Relaxed surfaces of Li2VF6 (R-3)

Miller indices refer to the conventional cell with roughly a = 5.0 Å, c = 13.4 Å. A slab's termination, or an adsorbate's site, needn't be the most stable one. Unless it was free, the lattice is the bulk crystal's, which may come from another functional.

A (0001) slab (36 F, 12 Li and 6 V atoms, net moment 6 μB), relaxed in r2SCAN+rVV10:
54
Lattice="5.0951 0 0 0.0469 8.8782 0 0 0 25.1787" pbc="T T F"
F 4.316 1.633 7.274
F 1.587 2.996 7.276
F 4.332 4.368 7.279
F 1.792 6.072 7.274
F 4.158 7.435 7.276
F 1.808 8.807 7.279
Li 5.084 0.064 8.248
Li 2.581 1.514 8.237
V 0.023 3.009 8.242
Li 2.56 4.503 8.248
Li 0.057 5.953 8.237
V 2.594 7.448 8.242
F 0.81 1.646 9.201
F 3.55 3.024 9.204
F 0.829 4.387 9.206
F 3.381 6.085 9.201
F 1.026 7.463 9.204
F 3.4 8.826 9.206
F 1.758 0.166 11.626
F 4.131 1.528 11.626
F 1.779 2.906 11.629
F 4.329 4.605 11.626
F 1.607 5.967 11.626
F 4.35 7.345 11.629
Li 0.026 0.047 12.583
V 2.564 1.543 12.589
Li 5.103 3.039 12.596
Li 2.597 4.486 12.583
V 0.04 5.982 12.589
Li 2.579 7.478 12.596
F 3.35 0.179 13.55
F 0.826 4.619 13.55
F 0.998 1.557 13.553
F 3.371 2.92 13.553
F 3.569 5.996 13.553
F 0.847 7.359 13.553
F 1.579 0.062 15.974
F 4.319 1.44 15.978
F 1.776 3.137 15.973
F 4.15 4.501 15.974
F 1.795 5.879 15.978
F 4.347 7.577 15.973
V 0.011 0.077 16.937
Li 2.548 1.572 16.942
Li 0.045 3.021 16.931
V 2.582 4.516 16.937
Li 5.119 6.011 16.942
Li 2.616 7.46 16.931
F 3.542 0.09 17.903
F 0.813 1.452 17.904
F 3.368 3.156 17.9
F 1.018 4.529 17.903
F 3.384 5.892 17.904
F 0.844 7.596 17.9

A (10-17) slab (84 F, 28 Li and 14 V atoms, net moment 14 μB), relaxed in r2SCAN+rVV10:
126
Lattice="10.2598 0 0 -2.5266 11.1722 0 0 0 27.6796" pbc="T T F"
F 1.655 6.242 7.289
F 6.785 6.242 7.289
F -1.01 7.498 7.754
F 4.12 7.498 7.754
Li -0.011 5.911 8.141
Li 5.119 5.911 8.141
F 1.779 8.697 8.326
F 6.909 8.697 8.326
V 2.539 7.063 8.671
V 7.668 7.063 8.671
F -0.775 10.348 8.97
F 4.355 10.348 8.97
F 3.399 5.547 9.071
F 8.529 5.547 9.071
Li -0.034 8.415 9.324
Li 5.096 8.415 9.324
F 4.122 0.368 9.485
F 9.251 0.368 9.485
F 0.95 6.718 9.61
F 6.08 6.718 9.61
Li 2.542 9.768 9.896
Li 7.672 9.768 9.896
F 1.748 1.677 10.015
F 6.878 1.677 10.015
F -1.778 8.014 10.095
F 3.352 8.014 10.095
V 2.529 0.01 10.38
V 7.659 0.01 10.38
F 4.338 3.181 10.658
F 9.468 3.181 10.658
F 0.776 9.529 10.751
F 5.906 9.529 10.751
Li -0.012 1.369 10.863
Li 5.117 1.369 10.863
F 1.578 4.442 11.24
F 6.708 4.442 11.24
F -1.592 10.83 11.268
F 3.538 10.83 11.268
Li 2.572 2.766 11.439
Li 7.702 2.766 11.439
F 3.317 0.87 11.778
F 8.447 0.87 11.778
F -0.788 5.654 11.765
F 4.342 5.654 11.765
V -0.016 4.054 12.125
V 5.114 4.054 12.125
F 1.768 7.256 12.447
F 6.898 7.256 12.447
F 0.75 2.452 12.482
F 5.88 2.452 12.482
Li 2.53 5.351 12.791
Li 7.659 5.351 12.791
F -0.978 8.464 12.945
F 4.152 8.464 12.945
F 3.513 3.659 12.99
F 8.643 3.659 12.99
Li -0.025 6.743 13.368
Li 5.105 6.743 13.368
F 1.777 9.775 13.475
F 6.907 9.775 13.475
F 0.774 4.937 13.57
F 5.904 4.937 13.57
V 2.559 8.115 13.84
V 7.689 8.115 13.84
F 1.741 0.121 14.11
F 6.871 0.121 14.11
F 3.342 6.455 14.205
F 8.472 6.455 14.205
Li 0.014 9.488 14.312
Li 5.144 9.488 14.312
F 4.132 1.399 14.69
F 9.262 1.399 14.69
F 0.967 7.766 14.735
F 6.097 7.766 14.735
Li 2.589 10.879 14.888
Li 7.719 10.879 14.888
F 1.765 2.606 15.197
F 6.895 2.606 15.197
F -1.779 8.974 15.233
F 3.351 8.974 15.233
V 2.531 1.004 15.555
V 7.661 1.004 15.555
F -0.802 4.188 15.902
F 4.328 4.188 15.902
F 0.776 10.576 15.914
F 5.906 10.576 15.914
Li -0.057 2.292 16.241
Li 5.073 2.292 16.241
F 0.937 0.616 16.44
F 6.067 0.616 16.44
F 1.581 5.4 16.411
F 6.71 5.4 16.411
Li 2.528 3.689 16.816
Li 7.658 3.689 16.816
F -0.788 6.701 16.929
F 4.342 6.701 16.929
F 3.307 1.877 17.021
F 8.437 1.877 17.021
V -0.014 5.048 17.3
V 5.116 5.048 17.3
F 1.766 8.217 17.585
F 6.896 8.217 17.585
F 0.767 3.381 17.665
F 5.897 3.381 17.665
Li 2.577 6.462 17.784
Li 7.707 6.462 17.784
F -0.961 9.513 18.07
F 4.169 9.513 18.07
F 3.524 4.69 18.195
F 8.653 4.69 18.195
Li 0.023 7.815 18.356
Li 5.153 7.815 18.356
F 1.719 10.684 18.609
F 6.849 10.684 18.609
F 0.764 5.883 18.71
F 5.894 5.883 18.71
V 2.58 9.167 19.008
V 7.71 9.167 19.008
F 3.339 7.533 19.353
F 8.469 7.533 19.353
Li -0.001 10.32 19.538
Li 5.129 10.32 19.538
F 0.998 8.733 19.926
F 6.128 8.733 19.926
F -1.666 9.988 20.39
F 3.464 9.988 20.39

A (0001) slab (60 F, 20 Li and 10 V atoms, net moment 10 μB), relaxed in r2SCAN+rVV10 with the first 30 atoms held:
90
Lattice="5.0951 0 0 0.0469 8.8782 0 0 0 33.8697" pbc="T T F"
F 3.35 0.179 13.55
F 0.826 4.619 13.55
F 0.998 1.558 13.553
F 3.371 2.92 13.553
F 3.569 5.997 13.553
F 0.847 7.36 13.553
F 1.577 0.061 15.971
F 4.32 1.439 15.974
F 1.775 3.137 15.971
F 4.148 4.5 15.971
F 1.796 5.878 15.974
F 4.346 7.576 15.971
V 0.011 0.076 16.935
Li 2.548 1.572 16.941
Li 0.044 3.019 16.929
V 2.582 4.515 16.935
Li 5.119 6.011 16.941
Li 2.615 7.458 16.929
F 3.54 0.091 17.899
F 0.818 1.453 17.899
F 3.368 3.151 17.895
F 1.016 4.53 17.899
F 3.389 5.893 17.899
F 0.843 7.591 17.895
F 4.317 1.67 20.316
F 1.595 3.033 20.317
F 4.338 4.411 20.32
F 1.793 6.109 20.316
F 4.166 7.472 20.317
F 1.814 8.85 20.32
F 4.316 1.633 7.274
F 1.587 2.996 7.276
F 4.332 4.368 7.279
F 1.792 6.072 7.274
F 4.158 7.435 7.276
F 1.808 8.807 7.279
Li 5.084 0.064 8.248
Li 2.581 1.514 8.237
V 0.023 3.009 8.242
Li 2.56 4.503 8.248
Li 0.057 5.953 8.237
V 2.594 7.448 8.242
F 0.81 1.646 9.201
F 3.55 3.024 9.204
F 0.829 4.387 9.206
F 3.381 6.085 9.201
F 1.026 7.463 9.204
F 3.4 8.826 9.206
F 1.758 0.166 11.626
F 4.131 1.528 11.626
F 1.779 2.906 11.629
F 4.329 4.605 11.626
F 1.607 5.967 11.626
F 4.35 7.345 11.629
Li 0.026 0.047 12.583
V 2.564 1.543 12.589
Li 5.103 3.039 12.596
Li 2.597 4.486 12.583
V 0.04 5.982 12.589
Li 2.579 7.478 12.596
Li 5.091 0.105 21.287
Li 2.585 1.552 21.274
V 0.028 3.048 21.28
Li 2.567 4.544 21.287
Li 0.061 5.991 21.274
V 2.599 7.487 21.28
F 0.814 1.684 22.241
F 3.557 3.062 22.244
F 0.835 4.425 22.243
F 3.385 6.124 22.241
F 1.033 7.501 22.244
F 3.406 8.864 22.243
F 1.764 0.203 24.664
F 4.138 1.567 24.665
F 1.783 2.945 24.669
F 4.335 4.642 24.664
F 1.614 6.006 24.665
F 4.354 7.384 24.669
Li 0.033 0.087 25.622
V 2.57 1.582 25.628
Li 5.107 3.077 25.633
Li 2.604 4.526 25.622
V 0.046 6.021 25.628
Li 2.583 7.516 25.633
F 3.356 0.222 26.591
F 1.006 1.595 26.593
F 3.372 2.957 26.595
F 0.832 4.661 26.591
F 3.577 6.034 26.593
F 0.847 7.397 26.595
